Relaxed structures from a DFT study of a regular Si-O bond near the interface of amorphous SiO2 on amorphous InGaZnO4

They can include metastable forms and reference structures, such as a clean host or a free molecule. Learned potentials proposed many of the starting structures, and made any amorphous part.

A reaction's end (Ga20H2In20O151Si35Zn20), relaxed in r2SCAN:
248
Lattice="11 0 0 0 11 0 0 0 26.3236" pbc="T T T"
O 4.497 10.145 0.088
O 6.901 4.401 0.2
O 6.428 1.75 0.37
O 7.159 9.743 0.365
O 4.562 3.801 0.514
O 1.544 7.353 0.535
Zn 9.285 2.032 0.585
O 10.864 0.773 0.651
O 2.242 2.395 0.705
Zn 0.337 5.795 0.681
O 1.897 10.143 0.727
Ga 5.908 0.106 0.804
O 9.461 6.254 0.964
O 10.144 9.234 0.978
In 5.394 5.71 1.057
O 6.515 7.404 1.155
In 8.503 7.959 1.533
Ga 0.998 8.668 1.911
In 1.568 0.868 2.009
Zn 2.921 3.823 1.986
O 9.136 3.086 2.141
O 0.993 4.684 2.198
O 5.841 10.78 2.577
O 4.165 5.392 2.708
Zn 4.442 9.409 2.763
O 2.685 8.484 2.887
Ga 10.69 3.574 2.966
O 10.998 7.484 3.036
O 5.941 2.788 3.143
O 3.276 0.067 3.238
O 0.623 10.224 3.153
Zn 7.783 2.5 3.374
O 8.148 8.685 3.43
O 0.577 2.052 3.492
O 3.255 2.792 3.605
Ga 5.353 4.398 3.81
O 6.859 5.492 3.779
Zn 3.599 6.979 3.795
Zn 0.738 5.907 3.909
Zn 7.31 10.34 3.87
In 4.885 1.227 4.037
O 8.494 0.874 4.189
Ga 2.13 9.948 4.216
O 5.077 8.226 4.265
Zn 6.791 7.377 4.434
O 10.27 4.544 4.513
In 10.557 0.614 4.696
In 9.861 8.157 4.661
O 2.331 6.132 4.967
Ga 2.414 2.227 5.133
In 8.256 4.991 5.348
O 6.099 10.915 5.3
O 1.662 0.541 5.453
O 4.709 4.617 5.513
O 7.2 3.182 5.6
O 8.367 7.032 5.574
O 2.573 9.012 5.706
O 10.429 9.807 5.693
O 4.11 1.839 5.95
Zn 5.052 9.273 6.016
O 0.074 7.019 6.092
In 7.831 1.261 6.343
O 10.016 1.886 6.31
O 1.768 3.551 6.326
Ga 3.081 4.964 6.324
Zn 10.765 3.689 6.357
Ga 1.806 7.519 6.492
Ga 5.594 3.555 6.782
O 6.133 7.977 7.064
O 9.353 4.854 7.252
In 1.988 10.473 7.302
O 2.922 6.395 7.454
O 8.135 10.541 7.487
O 6.069 1.86 7.621
Ga 10.039 6.612 7.587
Zn 10.002 9.802 7.577
O 4.202 10.152 7.586
Ga 4.446 0.982 7.655
O 6.543 4.947 7.694
O 3.934 3.901 7.914
Ga 7.475 8.864 7.889
O 9.164 8.101 8.221
O 1.487 8.601 8.182
O 2.7 1.243 8.305
Zn 10.285 1.635 8.333
Ga 2.317 3.024 8.447
Zn 5.668 6.644 8.428
O 0.253 10.979 8.427
O 8.437 2.261 8.463
Ga 7.923 4.07 8.604
O 0.477 3.226 8.768
O 0.347 6.108 8.83
Ga 6.789 1.501 9.418
In 2.267 6.972 9.413
O 4.31 7.654 9.535
O 6.838 9.131 9.623
O 5.024 0.726 9.705
Ga 10.745 4.629 9.735
In 4.751 9.629 9.741
Zn 4.779 4.11 9.838
O 6.577 3.339 9.928
O 8.914 4.926 9.935
Zn 0.897 9.653 9.984
O 3.069 3.066 10.247
O 6.283 6.18 10.441
O 3.482 5.574 10.598
O 2.82 10.128 10.736
O 10.303 10.375 10.844
O 7.675 0.757 10.869
In 3.131 1.141 10.932
In 8.356 9.682 10.889
O 1.372 8.017 11.098
Ga 7.922 5.905 11.223
Ga 4.766 6.764 11.338
O 9.773 2.588 11.422
O 0.521 4.989 11.37
Zn 2.358 4.298 11.55
O 8.98 7.341 11.661
Ga 10.562 0.948 11.802
In 7.731 2.74 11.783
O 1.264 1.623 11.945
O 4.756 8.533 12.079
O 5.72 2.558 12.35
In 0.137 6.932 12.367
O 7.611 4.704 12.591
Zn 10.549 3.877 12.671
In 2.7 8.968 12.73
O 7.565 9.517 12.806
O 3.62 1.152 13.017
O 4.582 5.764 13.091
O 9.928 0.103 13.388
O 2.195 6.908 13.417
Si 5.115 1.581 13.527
O 2.457 4.218 13.473
Zn 8.516 7.952 13.542
Zn 7.903 0.277 13.609
Ga 5.762 9.238 13.552
O 5.93 0.173 13.674
O 10.197 5.549 13.668
O 10.405 8.435 13.687
O 1.376 10.206 13.754
In 1.905 2.062 13.935
In 5.976 4.266 13.915
Si 3.131 5.664 13.91
O 8.218 2.149 13.986
Si 10.835 9.934 14.124
O 10.86 2.709 14.181
O 6.711 7.83 14.447
O 4.101 9.249 14.558
O 5.129 2.57 14.781
Si 9.447 2.571 14.982
Si 9.759 5.477 15.225
O 6.377 5.369 15.543
O 3.467 5.68 15.497
O 8.691 6.684 15.519
O 9.074 4.05 15.551
Si 7.036 6.791 15.671
O 10.373 10.065 15.685
O 2.341 2.148 15.862
O 0.093 5.638 16.111
Si 4.082 9.745 16.118
O 9.663 1.561 16.221
O 5.429 10.612 16.336
O 2.786 10.617 16.517
O 7.936 10.695 16.632
Si 9.527 0.014 16.672
Si 3.67 5.128 17.012
Si 2.572 1.146 17.066
O 4.569 3.812 17.074
O 6.639 7.461 17.089
O 4.207 8.531 17.171
Si 6.547 0.182 17.33
O 6.407 1.792 17.421
O 2.173 4.837 17.596
Si 0.68 5.452 17.59
Si 5.076 2.574 17.944
Si 5.253 7.559 17.927
O 1.279 1.229 18.028
O 3.858 1.508 18.009
O 4.443 6.167 18.003
O 0.768 6.953 18.203
O 10.074 10.787 18.168
O 10.668 4.54 18.477
O 6.416 10.596 18.846
Si 0.063 0.796 18.957
O 10.127 2.062 19.35
O 5.481 3.12 19.428
O 5.745 8.12 19.39
Si 1.277 7.362 19.66
O 2.729 8.09 19.66
Si 10.418 3.588 19.759
Si 5.9 9.625 20.02
O 0.685 0.057 20.243
O 0.231 8.411 20.311
O 3.233 4.066 20.371
O 1.397 6.039 20.576
O 4.399 9.942 20.575
O 0.75 3.517 20.662
Si 4.8 3.855 20.672
O 9.195 4.164 20.68
O 5.399 5.342 20.956
Si 3.373 8.766 20.993
Si 1.874 4.578 21.053
Si 0.672 9.734 21.14
O 6.838 9.805 21.346
O 2.136 9.448 21.796
O 4.075 7.581 21.859
O 4.996 2.964 22.014
Si 5.107 6.374 22.164
Si 8.861 4.01 22.252
O 10.584 9.99 22.273
O 7.584 3.055 22.481
O 6.549 7.027 22.499
O 2.054 4.648 22.646
Si 6.746 10.343 22.894
O 6.182 0.856 22.98
Si 6.165 2.466 23.01
O 10.186 3.461 22.998
O 8.569 5.433 23.012
O 9.038 8.025 23.138
Si 7.907 6.879 23.339
O 4.477 5.502 23.415
Si 9.608 9.519 23.418
O 8.31 10.505 23.448
Si 3.02 4.912 23.895
O 5.958 9.374 23.883
O 5.86 3.011 24.502
Si 10.555 3.472 24.574
O 3.046 3.487 24.693
O 0.722 2.384 24.808
O 2.345 6.119 24.751
O 10.463 9.758 24.794
H 8.586 0.357 24.907
O 7.522 6.849 24.919
O 2.74 8.873 24.98
O 2.777 0.722 25.09
O 10.81 4.939 25.24
O 9.14 3.085 25.321
Si 2.23 2.257 25.404
In 5.927 8.315 25.62
Si 2.693 7.386 25.692
In 8.638 5.179 25.784
Si 2.959 10.263 25.829
O 8.806 0.313 25.869
Si 5.883 3.168 26.123
O 4.236 7.127 26.183
H 7.821 10.291 26.196
Si 10.248 10.461 26.254

A reaction's end (Ga20H2In20O151Si35Zn20), relaxed in r2SCAN:
248
Lattice="11 0 0 0 11 0 0 0 26.3236" pbc="T T T"
Si 9.35 10.144 0.132
O 7.68 9.953 0.321
O 1.592 7.525 0.514
O 9.842 0.562 0.627
O 6.734 1.994 0.568
O 4.658 3.799 0.595
Zn 0.48 5.843 0.612
Ga 6.354 0.221 0.722
O 2.202 2.56 0.748
Zn 8.899 2.155 0.758
O 2.212 10.499 0.821
In 5.417 5.825 0.916
O 9.572 6.059 1.025
O 10.082 9.017 1.087
O 6.68 7.465 1.156
In 8.664 7.637 1.898
Ga 0.937 8.747 1.909
Zn 3.01 3.934 2.011
In 1.907 1.05 2.203
O 1.074 4.786 2.22
O 9.037 3.323 2.263
O 6.042 10.827 2.484
O 4.315 5.46 2.683
Zn 4.621 9.431 2.727
O 2.719 8.499 2.843
Ga 10.702 3.675 2.907
O 10.966 7.522 3.098
O 0.743 10.289 3.123
O 5.995 2.9 3.203
O 0.449 2.06 3.325
O 3.512 10.973 3.36
O 3.139 2.579 3.458
Zn 7.849 2.553 3.539
O 8.18 8.599 3.672
Ga 5.555 4.569 3.805
Zn 3.672 7.037 3.756
Zn 7.402 10.335 3.849
O 7.025 5.671 3.941
Zn 0.806 5.961 3.937
In 5.042 1.248 4.013
O 8.556 0.866 4.237
Ga 2.24 9.886 4.165
O 5.146 8.261 4.266
O 10.381 4.582 4.544
In 10.641 0.654 4.655
In 9.964 8.221 4.804
O 2.433 6.175 4.947
Zn 6.843 7.448 4.878
Ga 2.564 2.242 5.186
O 6.173 10.924 5.282
O 1.746 0.597 5.401
In 8.405 4.982 5.407
O 4.774 4.623 5.47
O 7.306 3.182 5.596
O 2.642 9.042 5.713
O 10.576 9.887 5.774
O 4.266 1.924 5.928
O 8.6 7.006 5.868
Zn 5.047 9.348 5.975
O 0.2 7.038 6.111
O 10.113 1.894 6.315
O 1.876 3.592 6.288
Ga 3.163 5.013 6.297
In 7.928 1.257 6.367
Zn 10.877 3.687 6.36
Ga 1.904 7.557 6.526
Ga 5.638 3.528 6.743
O 6.216 7.959 6.944
O 9.453 4.808 7.308
In 1.993 10.514 7.257
O 3.021 6.416 7.456
Ga 10.013 6.657 7.517
O 8.16 10.523 7.491
O 6.142 1.848 7.617
O 4.248 10.163 7.57
Ga 4.513 0.984 7.67
O 6.601 4.931 7.666
Zn 10.034 9.862 7.65
O 4.013 3.93 7.913
Ga 7.52 8.84 7.893
O 2.749 1.286 8.204
O 1.578 8.643 8.188
Zn 10.367 1.684 8.349
O 9.224 8.151 8.3
Zn 5.661 6.616 8.362
O 0.321 0.021 8.473
O 8.497 2.238 8.456
Ga 2.402 3.059 8.45
Ga 7.962 4.04 8.612
O 0.563 3.277 8.741
O 0.363 6.181 8.788
Ga 6.832 1.468 9.406
In 2.286 6.978 9.41
O 4.358 7.63 9.489
O 6.839 9.075 9.605
O 5.039 0.716 9.683
Ga 10.772 4.694 9.659
In 4.76 9.613 9.733
Zn 4.848 4.117 9.847
O 6.629 3.299 9.931
O 8.941 4.908 9.938
Zn 0.926 9.652 9.978
O 3.135 3.044 10.247
O 6.265 6.081 10.437
O 3.464 5.568 10.584
O 2.843 10.119 10.726
O 7.676 0.688 10.846
In 8.361 9.617 10.9
O 10.31 10.318 10.85
In 3.14 1.128 10.957
O 1.381 8.009 11.098
Ga 7.914 5.836 11.229
O 0.527 4.974 11.325
Ga 4.767 6.728 11.321
O 9.764 2.514 11.413
Zn 2.355 4.267 11.525
O 8.958 7.29 11.664
Ga 10.566 0.89 11.812
In 7.734 2.648 11.813
O 1.265 1.593 11.949
O 4.75 8.495 12.031
O 5.702 2.491 12.346
In 0.134 6.902 12.352
Zn 10.571 3.828 12.608
O 7.604 4.631 12.592
In 2.685 8.931 12.716
O 7.571 9.465 12.825
O 3.592 1.09 13.041
O 4.551 5.704 13.077
O 9.916 0.053 13.399
O 2.175 6.854 13.396
Si 5.093 1.516 13.529
O 2.434 4.15 13.452
Zn 8.506 7.886 13.547
Ga 5.746 9.184 13.511
O 10.237 5.49 13.647
O 5.918 0.116 13.651
Zn 7.899 0.19 13.722
O 10.401 8.389 13.696
O 1.362 10.169 13.749
In 5.937 4.198 13.882
Si 3.096 5.604 13.892
In 1.887 2.007 13.978
O 8.201 2.084 14
O 10.844 2.677 14.14
Si 10.828 9.889 14.135
O 6.621 7.723 14.365
O 4.059 9.202 14.486
O 5.076 2.512 14.776
Si 9.447 2.538 14.963
Si 9.738 5.436 15.183
O 8.635 6.636 15.392
O 9.054 4.014 15.517
O 6.34 5.27 15.524
O 3.393 5.599 15.484
Si 6.979 6.705 15.592
O 10.369 10.034 15.701
O 2.091 1.996 15.961
Si 4.025 9.666 16.055
O 9.703 1.551 16.215
O 0.001 5.644 16.153
O 5.356 10.561 16.259
O 7.883 10.758 16.417
O 2.717 10.492 16.491
Si 9.486 0.006 16.638
Si 3.561 5.065 17.007
O 6.619 7.386 17.007
Si 2.445 0.977 17.129
O 4.378 3.697 17.077
O 4.178 8.417 17.055
Si 6.499 0.157 17.206
O 6.29 1.75 17.393
O 2.065 4.891 17.632
Si 0.554 5.465 17.646
Si 5.221 7.457 17.827
O 4.421 6.071 17.948
O 3.761 1.376 18.009
Si 4.94 2.483 17.951
O 1.234 0.908 18.204
O 9.881 10.759 18.177
O 0.553 6.958 18.282
O 10.574 4.518 18.535
O 6.486 10.478 18.677
Si 10.895 0.685 19.048
O 10.065 2.047 19.33
O 5.697 8.022 19.275
O 5.336 3.032 19.435
O 2.606 8.058 19.574
Si 1.158 7.343 19.713
Si 10.336 3.554 19.811
Si 5.846 9.55 19.822
O 4.327 9.949 20.233
O 3.128 3.969 20.476
O 0.18 8.367 20.493
O 0.26 10.995 20.457
O 1.352 5.997 20.572
O 0.65 3.495 20.741
Si 4.714 3.808 20.694
O 9.113 4.086 20.763
Si 3.352 8.801 20.811
O 5.283 5.324 20.856
Si 1.784 4.552 21.122
O 6.682 9.646 21.185
Si 0.639 9.693 21.316
O 4.101 7.661 21.706
O 2.216 9.566 21.667
Si 5.052 6.395 22.046
O 4.984 2.995 22.065
Si 8.817 3.946 22.346
O 6.523 6.934 22.407
O 7.541 3.009 22.625
O 6.085 0.77 22.718
O 1.933 4.727 22.717
O 10.911 9.754 22.739
Si 6.777 10.306 22.666
O 8.409 10.525 22.794
O 8.975 7.975 22.879
Si 6.106 2.352 23.036
O 10.14 3.396 23.096
O 8.538 5.383 23.103
O 4.402 5.58 23.316
Si 7.867 6.874 23.257
Si 9.478 9.444 23.359
O 6.249 9.351 23.829
Si 2.951 5.108 23.9
H 8.382 0.659 23.992
O 5.718 2.758 24.569
Si 10.643 3.505 24.64
O 2.406 6.419 24.695
O 7.974 1.084 24.765
H 8.39 1.963 24.81
O 0.802 2.406 24.846
O 3.011 3.768 24.822
O 7.592 6.963 24.859
O 9.63 9.603 24.948
O 3.055 0.988 25.127
O 2.881 9.145 25.075
O 10.958 5.013 25.172
Si 2.312 2.427 25.456
O 9.258 3.23 25.493
In 8.721 5.315 25.673
Si 2.79 7.631 25.703
In 6.224 8.507 25.674
Si 3.23 10.535 25.888
Si 5.944 3.218 26.111
O 6.858 4.581 26.207
O 4.34 7.332 26.191
O 4.85 10.354 26.307

A reaction's end (Ga20H2In20O151Si35Zn20), relaxed in r2SCAN:
248
Lattice="11 0 0 0 11 0 0 0 26.3236" pbc="T T T"
O 6.882 4.466 0.068
O 6.577 1.849 0.35
Si 9.899 10.525 0.308
O 0.076 0.639 0.366
O 4.592 3.776 0.54
O 1.492 7.502 0.457
Ga 6.566 0.038 0.705
Zn 8.609 2.257 0.734
O 2.203 2.55 0.742
Zn 0.3 5.894 0.731
O 9.403 6.355 0.831
O 8.595 0.33 0.872
O 2.379 10.397 0.884
In 5.341 5.745 0.969
O 10.233 9.216 1.186
O 6.283 7.535 1.253
In 8.367 7.963 1.488
Zn 2.913 3.897 2.049
Ga 1.051 8.68 1.955
In 1.935 0.983 2.182
O 8.998 3.33 2.248
O 0.982 4.731 2.205
O 6.138 10.646 2.427
Zn 4.712 9.275 2.634
O 4.234 5.333 2.72
O 2.825 8.407 2.821
Ga 10.672 3.574 2.917
O 0.142 7.431 3.075
O 0.852 10.23 3.144
O 5.989 2.757 3.169
O 0.406 1.953 3.269
O 3.609 10.877 3.348
O 8.214 8.582 3.449
O 3.091 2.505 3.462
Zn 7.861 2.527 3.574
Ga 5.504 4.417 3.789
Zn 3.695 6.951 3.81
Zn 7.498 10.311 3.836
O 6.978 5.501 3.852
In 5.098 1.11 4.033
Zn 0.818 5.849 3.977
Ga 2.35 9.813 4.163
O 8.595 0.855 4.253
O 5.171 8.178 4.295
O 10.372 4.485 4.555
Zn 6.887 7.366 4.567
In 9.956 8.108 4.639
In 10.683 0.578 4.669
O 2.442 6.083 4.983
Ga 2.595 2.162 5.208
O 6.261 10.83 5.294
O 1.773 0.515 5.419
In 8.374 4.956 5.384
O 4.764 4.506 5.469
O 7.322 3.122 5.592
O 8.505 6.998 5.659
O 2.655 8.95 5.716
O 10.454 9.783 5.674
O 4.291 1.817 5.924
Zn 5.146 9.243 6.014
O 0.169 6.975 6.081
O 10.14 1.817 6.336
O 1.884 3.505 6.324
Ga 3.183 4.932 6.339
In 7.959 1.19 6.378
Zn 10.864 3.622 6.368
Ga 1.891 7.468 6.51
Ga 5.673 3.475 6.755
O 6.223 7.929 7.072
O 9.442 4.797 7.278
In 2.055 10.431 7.27
O 3.017 6.352 7.475
Ga 10.08 6.59 7.547
O 6.167 1.799 7.621
Zn 10.063 9.765 7.566
O 4.278 10.114 7.575
O 8.196 10.508 7.585
Ga 4.534 0.937 7.688
O 6.612 4.886 7.661
O 4.026 3.856 7.918
Ga 7.543 8.815 7.944
O 2.765 1.225 8.231
O 9.241 8.07 8.248
O 1.557 8.564 8.165
Zn 10.373 1.596 8.357
Ga 2.391 2.998 8.444
Zn 5.696 6.593 8.413
O 0.332 10.93 8.428
O 8.52 2.221 8.477
Ga 7.979 4.022 8.611
O 0.549 3.205 8.765
O 0.399 6.089 8.801
Ga 6.859 1.452 9.416
In 2.295 6.944 9.419
O 4.344 7.619 9.53
O 5.062 0.692 9.697
Ga 10.783 4.621 9.702
O 6.875 9.063 9.669
Zn 4.838 4.079 9.85
In 4.79 9.592 9.761
O 6.632 3.287 9.932
O 8.95 4.908 9.935
Zn 0.912 9.638 9.967
O 3.119 3.024 10.249
O 6.277 6.092 10.436
O 3.488 5.536 10.598
O 2.84 10.11 10.734
O 7.683 0.713 10.893
In 8.378 9.657 10.943
O 10.322 10.361 10.851
In 3.132 1.114 10.963
O 1.366 8.008 11.082
Ga 7.927 5.853 11.223
Ga 4.771 6.729 11.33
O 9.767 2.553 11.429
O 0.539 4.97 11.352
Zn 2.367 4.251 11.546
O 8.964 7.303 11.678
Ga 10.569 0.926 11.825
In 7.73 2.683 11.818
O 1.268 1.62 11.97
O 4.755 8.506 12.046
O 5.696 2.534 12.36
In 0.126 6.918 12.352
Zn 10.57 3.853 12.643
O 7.602 4.663 12.6
In 2.678 8.948 12.711
O 7.574 9.482 12.861
O 3.587 1.116 13.05
O 4.555 5.734 13.095
O 9.911 0.079 13.401
O 2.171 6.88 13.382
Si 5.088 1.548 13.533
O 2.443 4.177 13.48
Ga 5.738 9.211 13.526
O 5.915 0.147 13.639
Zn 8.497 7.896 13.565
Zn 7.894 0.228 13.719
O 10.232 5.519 13.664
O 10.395 8.412 13.697
O 1.356 10.186 13.757
In 5.938 4.227 13.899
Si 3.096 5.641 13.9
In 1.891 2.032 13.999
O 8.198 2.122 14.019
Si 10.819 9.911 14.137
O 10.843 2.698 14.165
O 6.595 7.755 14.396
O 4.041 9.238 14.496
O 5.064 2.538 14.785
Si 9.444 2.569 14.985
Si 9.729 5.477 15.197
O 8.616 6.668 15.397
O 9.066 4.049 15.544
O 6.33 5.299 15.548
O 3.377 5.688 15.495
Si 6.961 6.738 15.617
O 10.348 10.059 15.702
O 2.051 2.028 15.989
Si 4.014 9.716 16.06
O 9.692 1.578 16.235
O 10.986 5.731 16.165
O 5.34 10.623 16.236
O 7.867 10.788 16.442
O 2.707 10.537 16.517
Si 9.473 0.031 16.646
Si 3.543 5.151 17.016
O 6.62 7.417 17.042
O 4.335 3.767 17.052
O 4.188 8.483 17.079
Si 6.474 0.22 17.193
Si 2.432 1.021 17.157
O 6.281 1.819 17.343
O 2.048 4.995 17.646
Si 0.528 5.542 17.66
Si 4.936 2.556 17.905
Si 5.223 7.523 17.86
O 3.763 1.443 18.008
O 4.414 6.137 17.972
O 9.885 10.781 18.182
O 1.24 0.944 18.259
O 0.493 7.023 18.331
O 10.555 4.557 18.513
O 6.408 10.572 18.675
Si 10.875 0.718 19.066
O 10.028 2.079 19.326
O 5.687 8.116 19.306
O 5.375 3.132 19.369
O 2.542 8.143 19.623
Si 10.321 3.59 19.787
Si 1.111 7.392 19.761
Si 5.816 9.651 19.85
O 3.125 4.015 20.346
O 4.294 10.014 20.303
O 0.201 0.017 20.483
Si 4.707 3.891 20.61
O 1.337 6.024 20.579
O 0.126 8.377 20.591
O 0.658 3.498 20.679
O 9.137 4.17 20.763
O 5.236 5.413 20.825
Si 3.299 8.874 20.862
Si 1.792 4.557 21.048
O 6.708 9.837 21.175
Si 0.568 9.733 21.375
O 4.066 7.725 21.73
O 2.149 9.618 21.73
O 4.971 3.067 21.975
Si 5.031 6.463 22.034
Si 8.829 4.026 22.344
O 6.53 6.984 22.35
O 7.541 3.092 22.575
O 1.98 4.65 22.639
Si 6.691 10.393 22.71
O 6.045 0.877 22.836
O 10.808 9.841 22.788
Si 6.088 2.477 22.975
O 10.153 3.469 23.089
O 8.553 5.468 23.125
O 8.274 10.643 23.05
O 8.883 8.1 23.242
O 4.379 5.651 23.314
Si 7.781 6.918 23.342
Si 9.412 9.62 23.521
O 6.026 9.351 23.713
Si 2.915 5.13 23.845
O 5.72 2.952 24.48
O 2.225 6.442 24.53
Si 10.572 3.452 24.66
O 2.967 3.804 24.799
O 0.792 2.381 24.85
O 7.289 6.826 24.886
O 3.033 0.974 25.142
O 2.873 9.111 25.053
O 9.652 9.96 25.1
O 10.844 4.928 25.29
O 9.181 3.051 25.42
Si 2.338 2.445 25.457
In 5.75 8.356 25.488
In 8.639 5.233 25.649
Si 2.638 7.577 25.616
H 8.023 9.668 25.594
H 0.262 1.167 25.885
Si 3.279 10.503 25.886
Si 5.878 3.19 26.075
O 4.144 7.11 26.087
O 4.885 10.305 26.233
O 7.392 9.417 26.293

A reaction's end (Ga20H2In20O151Si35Zn20), relaxed in r2SCAN:
248
Lattice="11 0 0 0 11 0 0 0 26.3236" pbc="T T T"
O 6.896 4.549 0.01
Si 9.275 10.13 0.071
O 4.751 10.315 0.071
O 6.707 1.904 0.393
O 1.583 7.485 0.523
Zn 8.844 2.089 0.601
O 4.651 3.788 0.574
Zn 0.471 5.811 0.569
Ga 6.318 0.154 0.732
O 2.187 2.52 0.728
O 2.101 10.452 0.821
In 5.46 5.833 0.948
O 9.574 6.076 0.959
O 6.71 7.509 1.12
O 10.078 9.133 1.132
O 8.806 0.283 1.519
In 8.713 7.645 1.872
Ga 0.96 8.767 1.873
Zn 3.029 3.916 1.969
O 9.068 3.266 2.147
H 9.525 0.322 2.16
In 1.968 1.036 2.229
O 1.083 4.755 2.182
O 6.05 10.766 2.486
O 4.343 5.427 2.686
Zn 4.638 9.383 2.697
Ga 10.707 3.634 2.845
O 2.75 8.478 2.827
O 10.975 7.514 3.06
O 0.377 1.968 3.213
O 6.028 2.846 3.178
O 0.754 10.263 3.151
Zn 7.901 2.503 3.447
O 3.535 10.953 3.353
O 3.126 2.574 3.452
O 8.206 8.592 3.652
Ga 5.587 4.519 3.796
Zn 3.698 7.008 3.757
Zn 7.474 10.355 3.802
O 7.044 5.64 3.905
Zn 0.82 5.939 3.884
In 5.084 1.2 4.024
Ga 2.268 9.846 4.15
O 8.606 0.881 4.288
O 5.165 8.233 4.267
O 10.4 4.537 4.494
In 10.699 0.666 4.726
Zn 6.874 7.434 4.842
In 9.992 8.219 4.784
O 2.435 6.16 4.929
Ga 2.621 2.247 5.206
O 6.227 10.896 5.273
O 1.783 0.611 5.406
In 8.434 4.96 5.37
O 4.789 4.602 5.455
O 7.309 3.184 5.596
O 2.66 9.036 5.712
O 8.617 6.986 5.827
O 10.597 9.872 5.788
O 4.314 1.91 5.922
Zn 5.091 9.337 5.974
O 0.212 7.026 6.095
O 10.15 1.914 6.345
O 1.903 3.594 6.287
Ga 3.184 5.018 6.287
In 7.95 1.266 6.375
Zn 10.908 3.705 6.354
Ga 1.91 7.553 6.519
Ga 5.667 3.534 6.746
O 6.246 7.961 6.952
O 9.471 4.805 7.287
In 2.028 10.511 7.26
O 3.038 6.42 7.444
Ga 10.023 6.651 7.501
O 8.188 10.541 7.52
O 6.167 1.85 7.627
O 4.274 10.163 7.566
Ga 4.543 0.982 7.686
O 6.614 4.936 7.678
Zn 10.06 9.856 7.665
O 4.035 3.933 7.912
Ga 7.537 8.856 7.898
O 2.776 1.295 8.195
O 1.589 8.641 8.18
O 9.236 8.143 8.281
Zn 10.395 1.691 8.367
Zn 5.683 6.628 8.368
O 0.352 0.025 8.471
O 8.522 2.244 8.468
Ga 2.428 3.066 8.461
Ga 7.981 4.046 8.611
O 0.589 3.284 8.756
O 0.378 6.181 8.777
Ga 6.86 1.472 9.416
In 2.297 6.984 9.405
O 4.367 7.639 9.492
O 6.857 9.079 9.614
O 5.06 0.719 9.691
Ga 10.79 4.703 9.665
In 4.779 9.618 9.748
Zn 4.871 4.13 9.849
O 6.65 3.303 9.938
O 8.955 4.93 9.93
Zn 0.942 9.665 9.983
O 3.159 3.053 10.257
O 6.266 6.083 10.439
O 3.469 5.578 10.586
O 2.856 10.133 10.734
O 10.319 10.339 10.84
O 7.689 0.698 10.87
In 8.375 9.622 10.914
In 3.153 1.139 10.974
O 1.388 8.02 11.094
Ga 7.921 5.849 11.225
O 0.539 4.987 11.333
Ga 4.77 6.738 11.326
O 9.771 2.538 11.415
Zn 2.369 4.276 11.536
O 8.957 7.306 11.666
Ga 10.573 0.91 11.807
In 7.739 2.67 11.822
O 1.273 1.612 11.956
O 4.759 8.506 12.038
O 5.706 2.513 12.356
In 0.139 6.916 12.352
Zn 10.577 3.845 12.619
O 7.607 4.653 12.597
In 2.689 8.943 12.723
O 7.571 9.472 12.833
O 3.595 1.111 13.059
O 4.556 5.722 13.084
O 9.916 0.068 13.386
O 2.178 6.872 13.394
Si 5.099 1.538 13.54
O 2.441 4.169 13.468
Ga 5.748 9.2 13.527
Zn 8.504 7.892 13.561
O 5.921 0.134 13.651
Zn 7.901 0.213 13.694
O 10.235 5.508 13.652
O 10.4 8.404 13.685
O 1.359 10.182 13.748
In 5.945 4.223 13.898
Si 3.102 5.626 13.901
In 1.887 2.022 13.994
O 8.202 2.103 14.006
O 10.844 2.687 14.148
Si 10.822 9.903 14.128
O 6.624 7.755 14.403
O 4.059 9.21 14.496
O 5.079 2.535 14.785
Si 9.448 2.549 14.975
Si 9.742 5.456 15.191
O 8.636 6.652 15.404
O 9.067 4.03 15.53
O 6.34 5.297 15.543
O 3.399 5.647 15.492
Si 6.981 6.731 15.626
O 10.345 10.041 15.687
O 2.045 1.992 15.983
Si 4.03 9.679 16.065
O 9.689 1.551 16.221
O 0.009 5.685 16.151
O 5.355 10.583 16.256
O 2.714 10.498 16.491
O 7.872 10.753 16.469
Si 9.476 0.005 16.647
Si 3.567 5.114 17.018
Si 2.436 0.975 17.142
O 4.361 3.732 17.067
O 6.634 7.403 17.052
O 4.195 8.445 17.081
Si 6.481 0.177 17.227
O 6.289 1.778 17.366
O 2.069 4.952 17.64
Si 0.548 5.497 17.65
Si 4.938 2.509 17.92
Si 5.235 7.496 17.872
O 3.767 1.394 17.988
O 4.433 6.106 17.971
O 9.903 10.733 18.172
O 1.261 0.876 18.253
O 0.507 6.977 18.318
O 10.573 4.509 18.495
O 6.406 10.536 18.713
Si 10.898 0.657 19.063
O 10.068 2.027 19.299
O 5.69 8.082 19.322
O 5.338 3.05 19.402
O 2.54 8.13 19.606
Si 1.123 7.355 19.748
Si 10.323 3.54 19.765
Si 5.818 9.61 19.893
O 4.294 9.966 20.343
O 3.09 3.895 20.449
O 0.21 10.964 20.484
O 1.386 5.989 20.559
O 0.126 8.326 20.576
O 0.622 3.495 20.712
Si 4.68 3.797 20.656
O 9.088 4.064 20.701
O 5.183 5.332 20.818
Si 3.284 8.827 20.875
Si 1.77 4.529 21.102
O 6.696 9.79 21.228
Si 0.552 9.675 21.385
O 4.014 7.644 21.727
O 2.133 9.562 21.747
O 4.985 2.979 22.016
Si 4.982 6.385 22.027
Si 8.81 3.895 22.285
O 6.47 6.904 22.329
O 7.56 2.922 22.542
O 1.921 4.695 22.698
O 8.878 7.933 22.783
O 10.768 9.774 22.783
Si 6.696 10.309 22.782
O 6.042 0.787 22.933
Si 6.103 2.388 23.012
O 10.153 3.383 23.024
O 8.49 5.323 23.033
O 8.274 10.488 23.149
Si 7.808 6.804 23.182
O 4.377 5.553 23.309
Si 9.369 9.339 23.447
O 5.964 9.274 23.758
Si 2.934 5.058 23.89
O 5.775 2.912 24.514
Si 10.588 3.456 24.587
O 2.384 6.348 24.721
O 0.77 2.369 24.81
O 2.998 3.701 24.79
O 7.506 6.864 24.782
O 9.567 9.179 25.031
H 10.54 0.521 25.052
O 2.989 0.92 25.126
O 10.917 4.953 25.148
O 2.838 9.089 25.089
Si 2.28 2.379 25.436
O 9.183 3.165 25.386
In 8.705 5.277 25.634
In 6.188 8.45 25.59
Si 2.778 7.573 25.71
O 10.053 0.518 25.882
Si 3.167 10.477 25.909
Si 5.946 3.225 26.095
O 4.33 7.282 26.194
O 7.568 10.014 26.266
